Relaxed structures: amorphous Hf56Sc44 oxide

A learned potential made each cell by melting and quenching, and DFT then relaxed it at 0 K.

A cell of the glass, with its volume free (Hf20O64Sc16), relaxed in r2SCAN+rVV10:
100
Lattice="10.6852 0 0 0 10.6852 0 0 0 10.6852" pbc="T T T"
O 4.319 8.372 0.063
Sc 10.182 0.7 0.206
Sc 1.922 9.397 0.18
Hf 3.815 2.064 0.287
O 4.494 5.434 0.427
O 7.319 5.092 0.465
Hf 8.053 8.911 0.451
O 9.349 7.379 0.68
O 5.574 2.932 0.841
O 1.459 5.519 0.855
Hf 8.66 3.67 1.086
O 10.41 2.582 1.211
O 1.004 0.167 1.311
O 2.474 3.213 1.321
Sc 6.098 6.583 1.436
Hf 5.128 10.033 1.423
O 1.405 8.355 1.832
O 9.105 10.101 1.765
O 6.656 8.629 1.918
O 4.173 1.157 2.05
Hf 0.123 6.696 1.959
Hf 3.121 5.111 2.116
O 9.656 5.001 2.312
O 6.513 0.432 2.495
Sc 5.831 2.396 2.737
O 7.706 3.212 2.729
O 4.449 6.687 2.721
O 3.821 9.457 2.775
Sc 0.762 2.461 2.979
Sc 0.252 9.847 3.046
O 4.515 4.048 3.149
O 7.115 5.997 3.074
O 1.811 6.178 3.304
O 9.993 7.935 3.397
Sc 2.914 7.849 3.487
Hf 7.706 9.931 3.602
Sc 3.264 0.413 3.752
O 1.374 0.804 3.777
O 1.981 3.6 4.083
Hf 8.497 4.781 4.091
O 9.415 0.092 4.342
O 4.572 1.863 4.424
O 10.019 2.895 4.377
Sc 6.011 6.876 4.509
O 6.752 8.645 4.667
O 1.569 8.911 4.658
Hf 3.784 3.664 4.967
O 10.214 5.445 5.01
O 7.021 0.696 5.077
Sc 0.043 7.399 5.179
O 7.64 3.343 5.318
O 3.853 7.705 5.329
O 5.026 5.264 5.55
Hf 8.856 1.585 5.607
O 3.931 10.396 5.582
O 7.471 5.844 5.654
Sc 0.621 3.902 5.762
Hf 5.382 0.977 6.093
O 9.519 8.314 6.301
O 2.629 4.712 6.401
Hf 2.609 9.132 6.474
O 4.991 2.952 6.646
Hf 6.615 4.401 6.724
Sc 3.751 6.342 6.725
O 2.413 2.267 6.798
O 10.361 2.278 6.88
O 1.593 7.254 6.905
O 0.821 10.178 6.888
O 8.702 0.194 7.329
O 7.633 2.41 7.558
O 10.572 4.741 7.589
O 5.864 0.037 7.827
Hf 9.904 9.361 7.862
Hf 1.279 1.127 8.047
O 4.056 7.978 8.022
Hf 3.398 3.534 8.081
O 3.041 10.444 8.084
O 4.822 5.201 8.278
Hf 9.32 3.372 8.442
O 7.599 4.785 8.492
Hf 0.778 6.371 8.497
O 9.806 7.448 8.781
Hf 7.456 0.791 8.89
O 2.274 5.02 9.086
Hf 4.615 9.65 9.057
O 4.854 2.649 9.226
O 10.642 2.13 9.355
O 2.364 2.379 9.472
O 0.634 10.285 9.462
O 1.839 7.63 9.714
O 8.8 10.125 9.68
Sc 8.439 6.248 9.757
Sc 3.638 6.714 9.767
Sc 5.886 4.253 9.98
O 9.852 4.643 10.098
O 8.165 2.304 10.161
O 6.946 7.482 10.17
O 6.307 10.321 10.328
O 3.673 0.04 10.579
Sc 1.062 3.733 10.568

A cell of the glass, with its volume free (Hf20O64Sc16), relaxed in r2SCAN+rVV10:
100
Lattice="10.7217 0 0 0 10.7217 0 0 0 10.7217" pbc="T T T"
Hf 4.82 8.173 0.131
Hf 9.271 0.118 0.436
Hf 2.061 4.904 0.423
O 0.116 1.453 0.506
O 8.011 4.319 0.726
Hf 1.782 8.006 0.701
O 7.682 1.363 0.755
O 3.335 6.697 1.047
O 5.582 9.993 1.159
Sc 9.826 5.121 1.369
O 9.17 8.996 1.361
Hf 3.834 0.381 1.503
Hf 6.685 2.987 1.518
O 0.769 6.394 1.456
O 3.404 9.028 1.663
Hf 7.694 7.653 1.789
O 0.406 3.794 1.924
O 5.63 7.28 1.932
O 1.022 9.509 1.932
O 3.1 4.354 2.057
O 5.047 1.786 2.251
O 2.455 1.686 2.361
Hf 0.496 1.937 2.439
O 9.612 0.623 2.568
O 5.556 4.311 2.709
O 8.941 6.408 2.676
Hf 4.272 5.929 2.894
Sc 5.26 8.934 3.119
Hf 10.117 9.433 3.229
O 7.744 2.862 3.301
O 7.405 8.845 3.33
Hf 3.786 2.977 3.466
Sc 2.271 9.1 3.619
O 3.931 10.472 3.6
O 3.678 7.633 3.957
O 0.526 7.963 4.021
Sc 8.537 1.347 4.364
O 5.878 6.246 4.43
Sc 10.127 6.377 4.439
O 1.155 10.551 4.433
Sc 6.695 4.292 4.463
O 3.519 4.796 4.515
O 10.575 2.184 4.566
O 5.335 2.561 4.875
O 9.249 10.101 4.864
O 2.659 2.403 5.142
O 0.664 4.947 5.148
O 8.62 4.95 5.107
O 5.557 9.128 5.119
Sc 5.067 0.43 5.151
O 7.023 0.424 5.329
Hf 7.593 9.068 5.469
O 8.889 7.427 5.671
Sc 4.763 7.341 5.774
Hf 1.252 1.143 5.95
Hf 10.046 3.668 5.982
O 8.402 2.443 6.153
Hf 2.554 4.361 6.284
O 6.375 4.538 6.532
Hf 7.838 5.945 6.829
Sc 5.714 2.611 6.886
O 3.884 5.947 6.949
O 4.636 0.717 7.023
O 6.587 7.609 6.973
O 3.529 8.703 7.025
O 0.909 2.936 7.067
O 10.403 0.552 7.159
O 8.151 9.722 7.319
Sc 8.391 1.055 7.619
O 9.461 4.9 7.592
O 1.538 5.489 7.595
O 4.038 3.441 7.655
O 0.851 8.012 7.787
O 2.087 0.708 7.931
Sc 10.189 9.336 7.918
Sc 2.77 7.203 8.219
Hf 3.673 10.203 8.322
O 6.723 1.786 8.39
Sc 5.122 5.261 8.523
O 9.04 7.538 8.527
Hf 10.713 6.271 8.568
O 7.151 5.406 8.766
Hf 7.202 8.525 8.78
O 9.414 2.282 8.982
Hf 0.574 1.607 9.139
O 4.788 7.075 9.179
O 5.484 9.63 9.193
Sc 8.464 4.061 9.49
Sc 3.747 2.796 9.576
O 10.647 10.331 9.618
O 7.963 10.272 9.69
O 2.944 8.819 9.825
O 1.552 6.613 9.87
O 1.781 3.062 10.022
O 3.734 4.751 9.978
Sc 6.257 0.735 10.119
O 10.154 5.055 10.123
O 3.881 0.779 10.207
O 5.614 2.8 10.501
O 6.963 7.798 10.633

A cell of the glass, with its volume free (Hf20O64Sc16), relaxed in r2SCAN+rVV10:
100
Lattice="10.6668 0 0 0 10.6668 0 0 0 10.6668" pbc="T T T"
Hf 7.559 2.808 0.086
Hf 0.328 6.739 0.077
Sc 1.68 9.82 0.167
O 3.492 8.678 0.338
O 7.164 10.346 0.467
O 9.322 8.114 0.624
Hf 5.585 5.404 0.713
O 1.297 3.472 0.983
O 2.109 5.989 0.958
O 9.102 1.959 1.146
O 6.079 1.837 1.279
O 7.365 4.39 1.334
O 0.94 0.721 1.377
O 0.994 8.254 1.452
O 4.397 4.127 1.711
O 10.286 5.931 1.973
Hf 3.016 7.565 1.971
O 4.997 6.756 2.121
Sc 6.829 0.135 2.411
Sc 1.319 4.753 2.536
Hf 9.682 8.035 2.609
Hf 10.213 1.282 2.748
O 5.361 9.37 2.706
Hf 8.658 4.808 2.837
O 8.001 6.706 2.807
Sc 5.402 2.987 2.979
O 10.197 3.498 3.177
O 2.553 9.043 3.348
O 10.227 9.925 3.31
Hf 6.258 7.634 3.432
O 7.844 9.071 3.394
O 8.34 0.999 3.545
O 2.253 6.433 3.458
O 5.577 0.986 3.81
O 7.069 3.868 3.837
Hf 4.155 9.87 4.283
O 10.518 7.4 4.397
O 1.774 4.151 4.453
O 0.266 1.63 4.574
O 4.523 7.876 4.644
O 9.075 5.077 4.894
Hf 1.866 7.7 4.923
Hf 8.831 10.192 4.894
O 3.394 0.963 4.958
O 4.776 3.291 4.967
O 6.517 6.497 5.103
Hf 0.036 3.596 5.281
Hf 1.568 0.659 5.728
Hf 6.968 4.656 5.721
Hf 5.492 1.491 5.781
O 2.604 9.398 5.846
Sc 3.172 4.189 5.923
O 7.429 0.493 6.137
O 2.84 6.315 6.137
Hf 9.563 6.73 6.098
O 8.321 8.501 6.05
O 10.406 10.318 6.143
O 5.263 9.908 6.191
Sc 4.858 6.972 6.442
O 1.764 2.543 6.491
O 0.279 5.248 6.717
O 6.667 2.906 6.81
O 9.59 2.927 6.839
O 0.534 7.807 6.825
O 5.273 5.065 6.861
O 8.193 5.591 7.227
Hf 7.02 9.398 7.441
O 4.384 1.45 7.47
O 1.728 0.193 7.72
Sc 8.185 1.863 7.736
Sc 3.718 9.955 7.688
O 6.222 7.52 7.893
O 3.245 4.002 7.97
Sc 1.899 6.765 7.951
O 3.603 7.961 8.037
Sc 0.086 9.554 7.965
Hf 2.637 2.033 8.414
Sc 5.259 3.614 8.39
Sc 10.297 4.269 8.433
O 8.4 10.613 8.383
O 8.563 8.245 8.713
O 5.495 9.835 8.909
O 1.042 2.924 9.149
Hf 7.656 6.391 9.059
O 6.543 1.932 9.225
O 1.228 5.492 9.308
O 9.096 2.819 9.409
O 1.016 8.201 9.387
O 6.654 4.546 9.623
O 3.125 0.335 9.714
O 9.426 5.726 9.742
Sc 4.836 7.908 9.682
O 4.035 2.722 9.9
O 10.53 10.553 9.874
O 4.225 5.82 9.985
Sc 5.128 0.865 10.2
Hf 8.706 9.655 10.199
Sc 2.668 4.368 10.37
Sc 0.14 2.016 10.647
O 6.522 7.121 10.571

A cell of the glass, with its volume free (Hf20O64Sc16), relaxed in r2SCAN+rVV10:
100
Lattice="10.7271 0 0 0 10.7271 0 0 0 10.7271" pbc="T T T"
O 8.178 4.203 0.002
O 5.094 4.506 0.079
Hf 1.696 1.179 0.193
O 10.542 5.888 0.26
Hf 9.186 10.565 0.325
O 3.629 0.339 0.656
O 0.518 2.812 0.769
O 2.28 5.911 0.759
Hf 1.067 7.596 0.769
O 5.786 1.966 0.903
Sc 7.726 2.52 0.927
O 10.702 9.518 1.184
Hf 8.828 5.595 1.39
Hf 5.484 10.631 1.717
O 9.204 1.388 1.806
O 4.761 6.231 1.929
O 7.597 10.082 1.918
O 1.328 0.798 2.203
O 2.353 8.526 2.163
Sc 5.348 4.352 2.298
O 7.498 4.077 2.39
O 7.813 6.906 2.399
O 0.048 7.34 2.506
O 5.31 8.79 2.584
Sc 0.013 2.57 2.66
O 10.214 4.646 2.785
O 3.733 3.322 2.858
Sc 3.741 7.482 3.107
Hf 0.838 9.509 3.117
Sc 2.887 1.386 3.43
Sc 7.037 8.342 3.408
O 4.648 0.499 3.452
Sc 8.54 0.38 3.574
O 6.947 1.646 3.581
O 2.469 5.845 3.59
Hf 0.461 6.03 3.932
O 1.455 2.751 4.107
O 9.874 9.589 4.241
O 9.488 2.089 4.338
Hf 7.604 3.383 4.327
O 2.041 10.561 4.431
Hf 2.949 4.161 4.548
O 5.833 4.418 4.458
O 1.397 8.087 4.733
O 7.156 10.058 4.773
O 4.254 7.999 5.006
O 9.75 6.8 5.082
Sc 5.758 0.887 5.179
O 8.932 4.338 5.51
O 7.004 7.565 5.465
O 4.008 2.591 5.563
O 1.136 4.645 5.634
Hf 2.981 9.344 5.741
Sc 10.591 2.955 5.838
O 6.763 2.595 6.129
O 3.793 5.33 6.132
Hf 10.594 8.379 6.087
O 4.162 0.12 6.215
Hf 8.232 6.053 6.326
Hf 7.719 9.321 6.621
Hf 5.244 3.93 6.668
Sc 5.154 7.227 6.662
O 9.634 10.077 6.85
O 1.313 1.791 6.863
O 6.318 5.598 7.134
O 1.362 9.464 7.105
O 6.94 0.309 7.199
O 0.902 6.847 7.281
O 9.015 7.673 7.328
Sc 3.277 1.549 7.371
O 9.551 1.981 7.449
Sc 2.077 5.006 7.481
O 3.774 8.545 7.556
Hf 0.266 0.465 7.922
O 6.403 8.481 7.862
O 3.737 3.446 8.037
Hf 7.667 1.874 8.079
O 8.647 5.18 8.091
Hf 2.109 7.928 8.513
O 6.286 3.331 8.619
O 4.756 1.05 8.799
O 0.631 4.607 8.771
O 3.029 6.119 8.853
O 2.227 0.291 8.981
Sc 10.047 6.31 8.986
Sc 7.045 5.164 9.347
O 5.699 6.735 9.576
O 0.427 8.02 9.623
O 8.554 9.476 9.563
Sc 4.048 10.086 9.629
Hf 6.996 8.304 9.761
O 10.665 0.696 9.909
O 8.003 1.355 10.001
Hf 4.699 2.67 9.984
O 8.218 6.737 10.29
O 3.048 8.254 10.331
O 2.749 2.819 10.401
Sc 1.259 4.387 10.618
O 5.712 9.549 10.639
Hf 4.1 6.333 10.69
